Relaxed surfaces of Mo7Se11Te3Ag (R3)

Miller indices refer to the conventional cell with roughly a = 8.8 Å, c = 21.7 Å. A slab's termination, or an adsorbate's site, needn't be the most stable one. Unless it was free, the lattice is the bulk crystal's, which may come from another functional.

A (0001) slab (2 Ag, 14 Mo, 22 Se and 6 Te atoms), relaxed in r2SCAN+rVV10 with the first 15 atoms held:
44
Lattice="8.8908 0 0 -4.4454 7.6996 0 0 0 27.6148" pbc="T T F"
Ag 0 5.133 12.788
Te -0.66 3.231 14.827
Te 1.977 5.513 14.827
Te -1.317 6.655 14.827
Se 0 0 15.05
Se 5.706 1.115 15.055
Se 2.558 2.201 15.055
Se 5.072 4.384 15.055
Mo 3.822 0.77 16.714
Mo 0.657 1.798 16.701
Mo 6.313 2.925 16.714
Mo 3.201 4.005 16.714
Mo 0 5.133 16.679
Mo -3.217 6.232 16.701
Mo 2.56 7.369 16.701
Te 1.948 0.373 7.266
Te 7.594 1.5 7.266
Te 3.795 5.826 7.266
Se 4.445 2.567 7.497
Se 1.265 3.676 7.513
Se -1.895 4.766 7.513
Se 0.63 6.957 7.513
Mo 0 0 9.118
Mo 5.685 1.11 9.142
Mo 2.564 2.222 9.142
Mo 5.087 4.368 9.142
Mo -0.628 3.326 9.154
Mo 1.879 5.493 9.154
Mo -1.251 6.581 9.154
Se 1.905 0.369 10.752
Se 7.618 1.465 10.752
Se 4.445 2.567 10.815
Se 1.275 3.662 10.806
Se -1.912 4.765 10.806
Se 3.813 5.865 10.752
Se 0.637 6.973 10.806
Se -0.631 3.296 18.301
Se 1.907 5.505 18.301
Se -1.275 6.598 18.301
Se 0 0 18.365
Se 5.713 1.104 18.375
Se 2.545 2.2 18.375
Se 5.079 4.396 18.375
Ag 4.445 2.567 20.36

A (3-1-24) slab (5 Ag, 35 Mo, 55 Se and 15 Te atoms), relaxed in r2SCAN+rVV10 with the first 30 atoms held:
110
Lattice="9.1186 0 0 -0.45 21.8673 0 0 0 26.7177" pbc="T T F"
Se 8.851 0.1 11.639
Se 0.975 3.234 11.639
Se 3.446 9.479 11.631
Se 7.166 18.848 11.635
Se 2.161 6.369 11.665
Se 4.636 12.621 11.659
Se 5.879 15.748 11.665
Ag 5.892 8.509 12.465
Se 6.115 1.206 13.143
Se 7.344 4.301 13.146
Mo 8.502 2.053 13.221
Se 0.719 10.562 13.168
Te 1.722 13.708 13.225
Te 3.006 16.95 13.224
Se 4.422 19.936 13.154
Mo 6.799 20.794 13.225
Mo 0.626 5.14 13.285
Te 8.434 7.502 13.321
Mo 1.896 8.321 13.273
Mo 3.109 11.383 13.272
Mo 4.323 14.553 13.271
Mo 5.601 17.703 13.274
Se 2.832 4.3 14.222
Se 4.066 7.419 14.226
Se 5.309 10.553 14.227
Se 7.78 16.798 14.218
Se -0.149 19.94 14.246
Se 1.544 1.2 14.253
Se 6.495 13.688 14.253
Ag 1.108 15.827 15.052
Se 8.651 11.189 6.34
Se 1.737 17.331 6.403
Se 6.777 4.224 6.587
Te 3.958 2.236 6.708
Se 7.688 7.892 6.964
Te 2.411 20.651 7.193
Te -0.269 14.581 7.427
Mo 7.434 5.887 8.085
Mo 8.868 9.75 8.258
Mo 0.656 12.074 8.317
Mo 2.077 15.907 8.336
Mo 3.009 18.184 8.315
Mo 4.81 0.377 8.436
Mo 5.952 2.607 8.422
Ag 1.845 1.035 8.571
Se 8.289 2.052 9.034
Se 2.902 11.547 9.038
Se 4.066 14.683 9.006
Se 5.298 17.751 9.002
Se 6.365 20.934 8.974
Se 0.421 5.271 9.063
Se 1.626 8.455 9.059
Ag 7.548 15.206 9.708
Te 6.445 6.39 10.451
Te 7.712 9.721 10.571
Se 0.014 12.668 10.568
Se 1.233 15.811 10.6
Se 2.45 18.871 10.563
Mo 6.659 0.962 10.732
Se 5.446 3.232 10.679
Mo 7.911 4.068 10.674
Mo -0.025 7.248 10.668
Mo 1.289 10.402 10.715
Mo 2.454 13.495 10.659
Mo 3.716 16.602 10.695
Mo 4.914 19.702 10.693
Te 3.949 0.25 10.86
Mo 1.291 3.116 15.844
Se 0.152 5.375 15.768
Mo 2.545 6.235 15.825
Se 1.436 8.521 15.779
Se 2.628 11.539 15.785
Mo 6.246 15.661 15.844
Se 5.069 17.887 15.758
Mo 0.03 -0.002 15.875
Te 7.817 2.347 15.858
Mo 3.822 9.329 15.866
Mo 5.011 12.412 15.884
Te 3.703 14.787 15.918
Mo 7.449 18.701 15.867
Te 6.119 21.057 15.862
Se 3.615 2.181 16.509
Se 4.873 5.338 16.475
Se 7.347 11.541 16.524
Se 8.472 14.741 16.782
Se 0.619 17.813 16.779
Se 1.776 20.971 16.942
Se 6.013 8.478 17.008
Mo 3.204 4.222 17.984
Mo 6.757 13.425 18.07
Mo 2.171 1.261 18.322
Mo 8.112 16.71 18.338
Se 0.881 3.356 18.362
Mo 4.501 6.826 18.401
Mo 6.005 10.718 18.427
Se 4.415 12.636 18.373
Se 5.767 15.757 18.373
Se 6.884 18.887 18.418
Mo 0.147 19.588 18.403
Te 1.862 6.51 18.481
Te 8.728 0.257 18.625
Te 3.57 9.431 18.644
Ag 4.973 2.147 18.958
Se 4.547 4.613 19.92
Se 7.501 12.266 19.949
Se 6.029 7.173 20.245
Se 3.257 0.724 20.284
Se 6.885 9.388 20.266
Se -0.108 16.034 20.282
Se 1.182 19.324 20.364

A (0001) slab (2 Ag, 14 Mo, 22 Se and 6 Te atoms), relaxed in r2SCAN+rVV10 with the first 15 atoms held:
44
Lattice="8.8908 0 0 -4.4454 7.6996 0 0 0 27.6983" pbc="T T F"
Mo 0 0 11.18
Mo 5.674 1.099 11.202
Mo 2.56 2.236 11.202
Mo -0.623 3.337 11.216
Mo 5.102 4.364 11.202
Mo 1.868 5.492 11.216
Mo -1.244 6.571 11.216
Se 1.907 0.371 12.809
Se 7.616 1.466 12.809
Se 3.813 5.863 12.809
Se 4.445 2.567 12.872
Se 1.275 3.662 12.868
Se -1.911 4.765 12.868
Se 0.637 6.973 12.868
Ag 0 5.133 14.827
Ag 0 0 7.173
Te 1.956 0.374 9.311
Te 7.589 1.507 9.311
Te 3.791 5.819 9.311
Se 4.445 2.567 9.556
Se 1.264 3.683 9.563
Se -1.888 4.763 9.563
Se 0.624 6.953 9.563
Te -0.656 3.225 16.866
Te 1.981 5.519 16.866
Te -1.324 6.656 16.866
Se 0 0 17.09
Se 5.702 1.12 17.089
Se 2.564 2.202 17.089
Se 5.07 4.378 17.089
Mo 3.824 0.772 18.748
Mo 0.676 1.797 18.738
Mo 6.31 2.925 18.748
Mo 3.202 4.002 18.748
Mo 0 5.133 18.704
Mo -3.227 6.215 18.738
Mo 2.551 7.387 18.738
Se -0.626 3.294 20.326
Se 1.905 5.51 20.326
Se -1.279 6.595 20.326
Se 0 0 20.393
Se 5.714 1.104 20.404
Se 2.545 2.199 20.404
Se 5.077 4.397 20.404

A (12-32) slab (4 Ag, 28 Mo, 44 Se and 12 Te atoms), relaxed in r2SCAN+rVV10 with the first 29 atoms held:
88
Lattice="12.7356 0 0 5.8845 14.3741 0 0 0 25.4212" pbc="T T F"
Mo 6.214 2.948 10.646
Mo 16.827 11.196 10.618
Mo 6.765 13.245 10.612
Mo 3.513 0.885 10.666
Mo 8.883 5.046 10.673
Mo 11.491 7.058 10.674
Mo 14.211 9.14 10.677
Te 5.455 9.329 12.027
Te 8.215 11.459 12.029
Te 7.616 1.131 12.134
Se 10.143 3.385 12.114
Se 12.778 5.421 12.11
Se 15.454 7.477 12.119
Se 10.696 13.636 12.137
Ag 8.194 8.632 12.495
Se 2.85 1.807 12.94
Se 5.55 3.816 12.934
Se 8.167 5.909 12.949
Se 10.836 7.969 12.949
Se 13.489 10.022 12.947
Se 16.183 12.025 12.933
Se 6.11 14.082 12.927
Mo 10.62 5.488 13.436
Mo 13.294 7.537 13.43
Mo 5.284 1.35 13.493
Mo 8.004 3.432 13.495
Mo 15.926 9.551 13.484
Mo 5.892 11.614 13.464
Mo 8.561 13.712 13.491
Se 13.46 10.167 6.11
Se 5.063 4.214 6.23
Se 2.735 2.12 6.303
Se 7.95 5.829 6.716
Se 10.973 8.023 6.692
Se 15.371 12.713 6.766
Se 6.095 14.237 7.003
Mo 9.719 6.595 8.016
Mo 2.137 0.783 8.145
Mo 4.483 2.671 8.132
Mo 6.52 4.264 8.081
Mo 12.83 8.991 8.107
Mo 14.773 10.56 8.137
Mo 17.375 12.788 8.115
Ag 9.321 0.344 8.392
Te 5.805 0.659 9.088
Te 8.463 2.806 9.054
Se 6.193 11.207 9.137
Se 11.034 4.971 9.249
Te 13.852 6.848 9.162
Se 16.352 9.076 9.192
Se 8.937 13.183 9.182
Se 9.025 7.559 10.107
Se 1.053 1.439 10.19
Se 3.706 3.449 10.246
Se 6.345 5.474 10.174
Se 11.712 9.608 10.165
Se 14.295 11.687 10.216
Se 16.999 13.746 10.299
Se 9.32 1.65 14.834
Te 14.809 5.617 14.757
Se 12.579 14.011 14.77
Se 9.923 12.007 14.9
Se 4.462 7.86 14.955
Te 12.001 3.713 15.081
Te 7.238 9.787 15.163
Se 12.466 8.509 15.645
Se 2.105 0.217 15.838
Se 4.61 2.264 15.808
Se 7.227 4.335 15.8
Se 15.108 10.534 15.768
Mo 7.051 1.798 15.945
Se 10.162 6.132 15.94
Se 5.35 12.389 15.884
Mo 14.896 8.026 15.955
Mo 10.484 14.162 16.081
Mo 9.54 3.608 16.248
Mo 12.766 6.113 16.312
Mo 4.719 9.916 16.28
Mo 7.899 12.173 16.299
Ag 12.784 11.763 16.43
Ag 1.17 2.368 16.841
Se 14.234 7.276 18.104
Te 7.727 0.931 18.283
Se 10.4 3.089 18.295
Te 13.173 4.399 18.399
Se 4.933 9.32 18.42
Se 8.329 11.663 18.435
Te 11.57 13.305 18.4

A (12-35) slab (5 Ag, 35 Mo, 55 Se and 15 Te atoms), relaxed in r2SCAN+rVV10 with the first 44 atoms held:
110
Lattice="9.1186 0 0 4.3343 23.12 0 0 0 26.5598" pbc="T T F"
Mo 7.131 0.374 11.573
Mo 7.699 3.653 11.621
Mo 8.344 7.017 11.622
Mo 8.952 10.254 11.621
Se 11.113 11.592 11.648
Mo 9.558 13.593 11.586
Mo 10.195 16.933 11.611
Mo 10.835 20.185 11.564
Se 9.301 1.681 11.687
Se 9.87 4.983 11.654
Se 10.544 8.281 11.679
Se 11.729 14.9 11.654
Se 12.4 18.189 11.686
Se 13.014 21.487 11.687
Ag 6.342 22.744 11.928
Te 4.55 0.92 12.184
Te 8.241 20.614 12.186
Se 5.322 4.131 12.337
Se 5.954 7.445 12.33
Se 6.565 10.719 12.334
Te 6.957 14.082 12.277
Se 7.794 17.346 12.354
Mo 6.501 5.612 14.011
Mo 7.131 8.921 14.02
Mo 9.558 22.141 14.034
Se 7.395 0.327 14.101
Mo 5.86 2.36 14.058
Se 8.066 3.616 14.133
Se 8.68 6.914 14.134
Se 9.301 10.228 14.134
Mo 7.699 12.2 14.068
Se 9.87 13.531 14.102
Mo 8.344 15.564 14.069
Se 10.544 16.828 14.126
Mo 8.952 18.801 14.068
Se 11.113 20.14 14.096
Ag 2.008 8.171 14.375
Te 3.907 6.041 14.633
Te 4.55 9.468 14.632
Te 6.957 22.629 14.724
Se 3.46 2.773 14.801
Se 5.322 12.678 14.784
Se 5.954 15.993 14.777
Se 6.565 19.266 14.781
Te 8.539 3.474 7.219
Te 9.248 6.877 7.2
Te 11.51 20.061 7.268
Se 8.092 0.179 7.434
Se 9.704 10.154 7.448
Se 10.404 13.41 7.457
Se 11.003 16.755 7.481
Se 3.984 12.85 8.875
Se 4.618 16.288 8.888
Se 2.642 6.371 9.057
Mo 10.837 11.633 9.135
Mo 11.663 14.898 9.133
Mo 8.993 1.697 9.173
Se 2.055 3.036 9.197
Mo 9.704 5.014 9.186
Mo 10.232 8.424 9.165
Se 3.28 9.652 9.231
Mo 12.031 18.221 9.176
Se 5.074 19.557 9.151
Mo 12.724 21.561 9.191
Se 5.831 22.832 9.317
Te 9.021 15.439 9.634
Te 7.076 5.514 9.708
Te 8.248 12.087 9.736
Se 10.335 21.993 9.849
Se 6.617 2.172 9.863
Se 7.831 8.789 9.896
Se 9.666 18.705 9.881
Ag 5.008 14.422 10.634
Ag 4.283 18.322 16.236
Mo 6.214 10.783 16.341
Mo 6.557 14.363 16.416
Mo 7.726 20.574 16.425
Mo 4.132 1.131 16.533
Se 6.358 2.242 16.546
Mo 4.587 4.063 16.481
Mo 5.191 7.635 16.493
Mo 7.216 17.431 16.464
Se 6.728 5.582 16.615
Se 7.572 8.709 16.56
Se 8.195 12.324 16.56
Se 8.797 15.48 16.572
Se 9.409 18.742 16.551
Se 9.758 22.057 16.8
Te 3.713 15.264 16.971
Se 2.552 11.721 17.096
Se 2.068 4.513 17.161
Te 2.255 7.975 17.244
Se 5.504 21.231 17.337
Mo 4.778 12.699 17.474
Mo 4.186 9.948 17.558
Se 1.93 1.279 17.805
Mo 3.759 5.925 18.255
Mo 5.505 16.753 18.281
Mo 7.583 22.258 18.339
Mo 3.474 3.174 18.641
Se 5.984 11.049 18.842
Mo 6.488 19.542 18.81
Ag 6.137 4.183 18.864
Se 6.235 14.347 18.922
Se 5.072 7.961 19.013
Se 7.799 17.463 18.993
Te 3.911 18.692 19.078
Se 4.806 1.141 19.176
Se 7.76 20.876 20.388
Se 4.145 4.752 20.461

A (3-1-21) slab (4 Ag, 28 Mo, 44 Se and 12 Te atoms), relaxed in r2SCAN+rVV10 with the first 36 atoms held:
88
Lattice="9.1186 0 0 -3.8843 19.6022 0 0 0 25.6522" pbc="T T F"
Se 1.544 1.02 11.399
Se -0.268 3.855 11.382
Se 6.945 6.623 11.391
Se 5.086 9.427 11.398
Se 3.282 12.258 11.388
Se 1.425 15.052 11.391
Se -0.439 17.862 11.392
Se 6.115 2.043 11.829
Te 4.1 4.66 11.805
Te 2.172 7.565 11.804
Se 0.538 10.438 11.812
Se -1.325 13.252 11.8
Se -3.165 16.027 11.805
Te 3.907 18.722 11.913
Mo 1.076 12.803 12.523
Mo -0.775 15.617 12.523
Mo 8.502 1.646 12.582
Mo 6.681 4.391 12.58
Mo 4.773 7.199 12.566
Mo 2.914 10.045 12.578
Mo -2.618 18.387 12.589
Ag 1.558 5.066 13.063
Se 0.975 2.656 14.278
Se -0.889 5.466 14.278
Se 6.329 8.226 14.285
Se 4.516 11.061 14.268
Se 2.611 13.829 14.278
Se 0.752 16.634 14.285
Se -1.053 19.464 14.274
Se 7.344 0.856 14.687
Se 5.504 3.631 14.691
Se 1.781 9.249 14.715
Te -0.235 11.866 14.691
Te -2.162 14.771 14.69
Se 5.322 17.644 14.698
Te 3.457 6.326 14.799
Se 5.689 7.766 8.302
Se 0.092 2.116 8.379
Se 3.824 10.6 8.352
Se 7.538 5.036 8.49
Te -0.682 11.618 8.525
Se 1.951 13.377 8.527
Se 0.199 16.267 8.533
Se -1.827 18.958 8.452
Te 6.593 0.398 8.663
Te 4.637 17.129 8.662
Se -2.427 14.504 8.82
Se 4.882 3.229 8.928
Se 3.107 6.079 8.857
Se 1.216 8.873 8.918
Ag 6.34 10.19 9.212
Mo 3.622 8.43 9.613
Mo 0.034 0.032 9.686
Mo 7.184 2.846 9.717
Mo 5.444 5.621 9.653
Mo 1.741 11.16 9.722
Mo -0.148 14.038 9.719
Mo -2 16.778 9.728
Ag 2.11 17.465 9.91
Mo 2.243 11.641 15.34
Mo 0.589 0.383 15.404
Mo 7.924 3.224 15.418
Mo 4.298 8.742 15.441
Mo -1.459 17.398 15.41
Mo 6.018 6.002 15.464
Mo 0.485 14.348 15.52
Ag -2.268 12.325 16.67
Se 6.446 9.662 16.985
Se 0.36 4.326 17.065
Mo 4.049 10.823 17.091
Se 1.99 15.647 17.241
Se 0.117 18.44 17.191
Mo 2.377 13.11 17.344
Se 1.752 1.271 17.486
Mo -0.557 16.089 17.49
Mo 8.432 2.102 17.624
Se 4.897 5.093 17.558
Mo -2.286 18.255 17.649
Te 4.177 18.996 17.6
Mo 6.067 7.306 17.661
Se 1.656 10.799 17.658
Se 3.706 8.355 17.868
Se 4.741 13.125 17.986
Mo 7.278 4.762 18.057
Te -0.244 13.457 18.19
Se -2.516 16.226 18.968
Se -1.163 6.838 19.111
Te 6.812 2.685 19.604

A (01-12) slab (4 Ag, 28 Mo, 44 Se and 12 Te atoms), relaxed in r2SCAN+rVV10 with the first 32 atoms held:
88
Lattice="9.1186 0 0 0 17.7816 0 0 0 27.3082" pbc="T T F"
Te 4.1 5.763 11.648
Te 4.1 14.653 11.648
Ag 1.558 4.445 11.759
Ag 1.558 13.336 11.759
Se 8.23 3.171 11.873
Se 8.23 12.062 11.873
Mo 6.051 1.885 12.113
Mo 6.051 10.776 12.113
Te 3.457 2.469 12.593
Te 3.457 11.359 12.593
Se 7.616 0 12.78
Se 7.616 8.891 12.78
Mo 5.41 7.662 13.053
Mo 5.41 16.553 13.053
Se 6.945 5.72 13.654
Se 3.01 8.264 13.654
Se 6.945 14.611 13.654
Se 3.01 17.155 13.654
Mo 4.773 4.445 13.949
Mo 4.773 13.336 13.949
Te 2.172 5.105 14.478
Te 2.172 13.996 14.478
Se 6.329 2.539 14.559
Se 6.329 11.429 14.559
Mo 4.167 1.244 14.901
Mo 4.167 10.135 14.901
Se 1.781 1.888 15.458
Se 5.759 8.254 15.5
Se 1.781 10.778 15.458
Se 5.759 17.145 15.5
Mo 3.56 7.023 15.794
Mo 3.56 15.914 15.794
Se 1.05 1.561 6.656
Se 0.92 6.588 6.76
Se 7.74 12.726 7.343
Se 7.571 4.008 7.386
Se 1.227 15.612 7.392
Te 6.776 0.639 7.925
Te 6.696 9.456 7.902
Mo 0.189 17.704 7.904
Mo 9.043 8.292 8.015
Mo 8.504 6.028 8.737
Mo 8.567 14.598 8.672
Se 6.101 6.384 9.075
Se 6.199 15.269 9.063
Se 1.033 4.022 9.263
Se 1.068 12.692 9.271
Mo 7.938 2.648 9.431
Mo 7.976 11.418 9.431
Se 5.56 3.171 9.973
Se 5.597 12.052 9.964
Se 0.437 9.468 10.096
Se 0.454 0.728 10.152
Mo 7.332 17.152 10.338
Mo 7.251 8.258 10.382
Se 4.877 8.9 10.892
Se 4.94 17.777 10.863
Se 8.874 15.283 11.032
Se 8.853 6.438 11.115
Mo 6.67 5.081 11.231
Mo 6.68 13.982 11.219
Se 1.091 16.527 16.209
Se 5.058 5.075 16.381
Se 1.139 7.672 16.39
Se 5.084 13.985 16.403
Mo 2.873 3.806 16.697
Mo 2.914 12.621 16.699
Se 0.41 4.461 17.049
Se 0.374 13.047 17.116
Se 4.422 1.864 17.339
Ag 7.747 8.726 17.256
Se 4.565 10.795 17.387
Mo 2.259 0.544 17.552
Mo 2.321 9.757 17.56
Ag 7.357 14.894 17.574
Te 8.716 1.336 18.112
Mo 1.541 15.126 18.205
Se 3.708 7.633 18.306
Se 3.707 16.405 18.312
Mo 1.569 6.159 18.458
Mo 1.194 11.478 18.82
Mo 1.114 3.334 19.119
Se 3.317 4.486 19.089
Se 2.967 13.164 19.211
Te 0.336 8.969 19.473
Te 8.728 16.123 19.608
Se 2.337 1.355 19.951
Te 0.068 5.263 20.525

A (10-11) slab (4 Ag, 28 Mo, 44 Se and 12 Te atoms), relaxed in r2SCAN+rVV10 with the first 32 atoms held:
88
Lattice="9.1186 0 0 -0.45 15.5254 0 0 0 29.1896" pbc="T T F"
Mo 3.717 3.73 12.285
Mo 8.052 11.492 12.285
Se 1.33 2.905 12.494
Se 7.166 6.182 12.48
Se 5.665 10.667 12.494
Se 2.382 13.944 12.48
Mo 2.464 0.783 13.331
Mo 6.799 8.546 13.331
Se 5.879 3.269 13.542
Se 1.094 11.032 13.542
Se 4.422 7.714 13.55
Se -0.362 15.476 13.55
Mo 5.601 5.649 14.408
Mo 0.816 13.411 14.408
Se 4.636 0.319 14.579
Te 3.006 4.921 14.611
Se -0.149 8.082 14.579
Te 7.341 12.684 14.611
Mo 4.323 2.677 15.455
Mo 8.658 10.44 15.455
Se 7.78 5.11 15.599
Se 2.996 12.872 15.599
Te 1.722 1.866 15.693
Te 6.057 9.628 15.693
Mo 7.444 7.452 16.512
Mo 2.659 15.214 16.512
Se 6.495 2.189 16.669
Ag 1.108 4.473 16.709
Se 5.054 6.643 16.687
Se 1.711 9.952 16.669
Ag 5.442 12.235 16.709
Se 0.269 14.406 16.687
Te 6.576 14.226 6.94
Se 4.844 5.377 7.358
Te 5.234 9.797 7.351
Te 1.973 6.82 7.911
Se 7.886 10.531 8.262
Se 3.675 2.224 8.365
Mo 4.559 7.581 8.369
Ag 5.936 0.808 8.537
Mo 8.329 15.033 8.618
Se 0.952 3.738 9.039
Ag 0.39 8.625 8.986
Mo 3.238 4.64 9.166
Se 1.593 14.965 9.267
Se 5.109 11.941 9.433
Mo 7.537 12.872 9.415
Se 6.717 7.259 9.502
Mo 1.887 1.809 10.243
Mo 6.197 9.67 10.211
Se 0.549 12.096 10.404
Te 8.241 1.185 10.542
Se 5.371 4.286 10.451
Te 3.581 8.891 10.479
Se 2.594 5.786 11.314
Mo 4.992 6.677 11.31
Mo 0.145 14.419 11.349
Se 4.052 1.336 11.449
Se 8.373 9.161 11.433
Se 6.837 13.66 11.597
Mo 1.532 12.475 17.486
Mo 6.21 4.532 17.55
Se 0.559 6.797 17.636
Se 4.958 14.792 17.583
Te 3.653 3.819 17.848
Te 8.152 11.498 18.072
Mo 4.942 1.584 18.517
Mo 0.002 8.964 18.521
Se 8.409 3.911 18.747
Se 2.535 0.769 18.79
Se 6.762 8.394 18.839
Se 3.763 11.968 18.763
Mo 8.008 6.279 19.517
Mo 3.534 14.491 19.54
Mo 1.619 10.829 19.646
Se 7.228 0.915 19.671
Se 5.658 5.474 19.901
Se 1.168 13.374 19.873
Se 3.126 8.963 20.263
Mo 6.772 3.305 20.521
Mo 0.735 8.519 20.683
Se 4.362 2.502 20.917
Mo 5.346 0.269 21.076
Se 0.925 5.97 21.127
Se 0.31 10.706 21.721
Se 4.144 13.736 21.905
Te 8.038 7.09 22.184
Se 7.695 3.412 22.554

A (22-43) slab (5 Ag, 35 Mo, 55 Se and 15 Te atoms), relaxed in r2SCAN+rVV10 with the first 41 atoms held:
110
Lattice="15.3993 0 0 2.5665 15.7151 0 0 0 25.0544" pbc="T T F"
Te 8.364 12.855 10.543
Ag 10.266 10.714 10.599
Se 12.106 8.655 10.656
Mo 13.932 6.89 10.752
Se 9.166 0.653 10.937
Te 5.513 4.881 10.94
Mo 13.603 14.655 11.111
Se 5.133 12.883 11.239
Se 8.795 8.475 11.267
Mo 10.625 6.722 11.369
Se 5.863 0.471 11.554
Se 2.201 4.935 11.561
Mo 10.266 14.445 11.699
Se 17.217 12.71 11.841
Se 5.504 8.239 11.857
Te 14.355 4.555 12.044
Mo 7.369 6.513 12.029
Se 2.567 0.352 12.178
Mo 6.931 14.28 12.335
Se 13.948 12.531 12.449
Se 2.198 8.118 12.475
Mo 4.005 6.344 12.648
Ag 12.833 2.227 12.731
Te 10.931 4.369 12.675
Se 14.672 0.169 12.788
Mo 3.665 14.119 12.884
Se 14.299 7.882 13.069
Te 10.646 12.11 13.072
Mo 16.169 6.169 13.243
Se 7.7 4.397 13.371
Se 13.928 15.703 13.399
Mo 15.758 13.95 13.501
Se 10.996 7.7 13.686
Se 7.334 12.164 13.693
Mo 12.833 5.959 13.831
Se 4.384 4.224 13.973
Se 10.637 15.468 13.989
Te 4.089 11.784 14.176
Mo 12.503 13.742 14.161
Se 7.7 7.581 14.31
Mo 9.497 5.794 14.467
Se 13.495 0.414 5.985
Se 12.963 8.357 6.296
Se 10.317 0.68 7.225
Se 10.015 6.486 7.264
Se 9.469 14.156 7.535
Te 6.652 5.949 7.706
Mo 17.474 15.627 7.812
Mo 14.427 7.797 8.049
Te 3.216 5.863 8.211
Se 6.197 13.747 8.219
Mo 15.123 15.485 8.232
Se 10.069 9.417 8.312
Mo 12.005 7.586 8.512
Se 6.917 1.51 8.611
Se 6.635 9.056 8.716
Te 2.902 13.305 8.658
Mo 11.222 15.576 8.681
Se 3.594 1.055 8.844
Se 15.352 5.717 8.946
Mo 8.55 7.423 8.992
Ag 3.467 3.456 9.267
Mo 8.017 15.172 9.256
Se 3.281 8.899 9.357
Se 15.052 13.353 9.394
Mo 5.157 7.248 9.588
Se 12.116 5.428 9.657
Se 0.36 1.103 9.757
Te 11.766 13.159 9.751
Mo 4.743 14.954 9.884
Se 15.335 8.959 10
Mo 1.779 7.111 10.204
Se 12.475 0.942 10.347
Se 8.806 5.319 10.303
Mo 16.844 14.813 10.533
Te 15.941 11.377 14.572
Se 7.366 15.352 14.581
Se 1.169 4.047 14.663
Mo 9.143 13.554 14.796
Se 4.421 7.507 14.903
Mo 6.156 5.696 15.007
Se 3.94 14.964 15.302
Mo 5.957 13.433 15.379
Te 13.199 3.701 15.477
Mo 2.957 5.571 15.506
Se 16.585 7.381 15.539
Se 9.798 3.574 15.696
Se 12.751 11.656 15.735
Mo 2.256 13.068 15.734
Se 16.131 15.076 15.765
Se 9.468 11.383 16.1
Mo 15.22 5.417 16.216
Se 13.147 7.055 16.163
Ag 2.527 10.211 16.262
Mo 14.793 13.076 16.268
Mo 11.297 5.357 16.517
Se 12.856 14.853 16.475
Te 6.686 3.459 16.713
Mo 11.008 13.184 16.82
Ag 4.287 1.611 16.859
Mo 8.631 5.339 17.02
Se 6.381 11.699 17.062
Se 6.9 6.942 17.219
Mo 8.37 13.262 17.319
Te 3.951 4.274 17.56
Se 6.568 14.892 17.562
Te 16.532 12.367 18.093
Se 15.689 4.797 18.32
Se 10.314 5.961 18.66
Se 10.067 13.885 18.955

A (10-14) slab (3 Ag, 21 Mo, 33 Se and 9 Te atoms), relaxed in r2SCAN+rVV10 with the first 25 atoms held:
66
Lattice="8.8908 0 0 0 12.7356 0 0 0 28.3275" pbc="T T F"
Se 4.445 11.66 11.846
Se 0.627 6.164 11.925
Mo 5.102 9.223 12.128
Se 7.616 12.51 12.548
Mo 8.267 10.059 12.726
Te 3.786 6.958 12.79
Se 1.907 0.657 13.196
Se 7.003 7.924 13.217
Ag 4.445 4.219 13.308
Mo 2.56 10.938 13.387
Se 5.082 1.577 13.798
Se 1.261 8.799 13.859
Mo 5.674 11.855 14.061
Se 8.259 2.437 14.503
Se 4.445 9.695 14.522
Mo 0 12.728 14.729
Se 2.534 3.357 15.105
Te 7.574 10.405 15.321
Mo 3.201 0.923 15.368
Se 5.72 4.246 15.757
Mo 6.313 1.793 16.007
Te 1.977 11.326 15.997
Se 0 5.131 16.403
Se 5.072 12.371 16.481
Mo 0.657 2.694 16.685
Se 2.945 2.325 6.47
Se 0.063 5.455 7.244
Te 8.601 0.928 7.338
Mo 1.061 3.289 7.718
Se 3.196 6.326 7.941
Se 5.854 3.05 8.145
Mo 3.39 3.937 8.202
Se 6.36 7.167 8.631
Mo 7.137 4.828 8.96
Se 0.631 8.098 9.259
Ag 0.735 12.33 9.309
Mo 1.287 5.666 9.541
Se 0.082 3.379 9.958
Se 3.836 8.887 9.959
Mo 4.485 6.437 10.185
Se 6.979 9.884 10.547
Te 3.136 4.017 10.788
Mo 7.625 7.45 10.829
Se 1.284 10.75 11.209
Te 6.462 5.066 11.478
Mo 1.871 8.301 11.451
Se 3.225 6.015 16.786
Mo 3.816 3.59 17.274
Se 6.361 6.993 17.257
Te 8.246 0.433 17.355
Se 0.777 7.929 17.523
Se 2.561 1.443 17.798
Mo 6.967 4.588 17.906
Se 5.737 2.42 18.429
Mo 1.366 5.601 18.431
Mo 4.488 6.545 18.842
Ag 1.816 11.454 18.896
Se 0.051 3.462 19.067
Se 3.874 8.836 19.077
Mo 7.871 7.354 19.206
Se 7.933 9.687 19.588
Te 3.266 4.331 19.844
Mo 1.42 8.668 19.798
Te 6.387 5.472 20.463
Se 0.776 6.497 20.753
Se 1.871 10.456 21.289
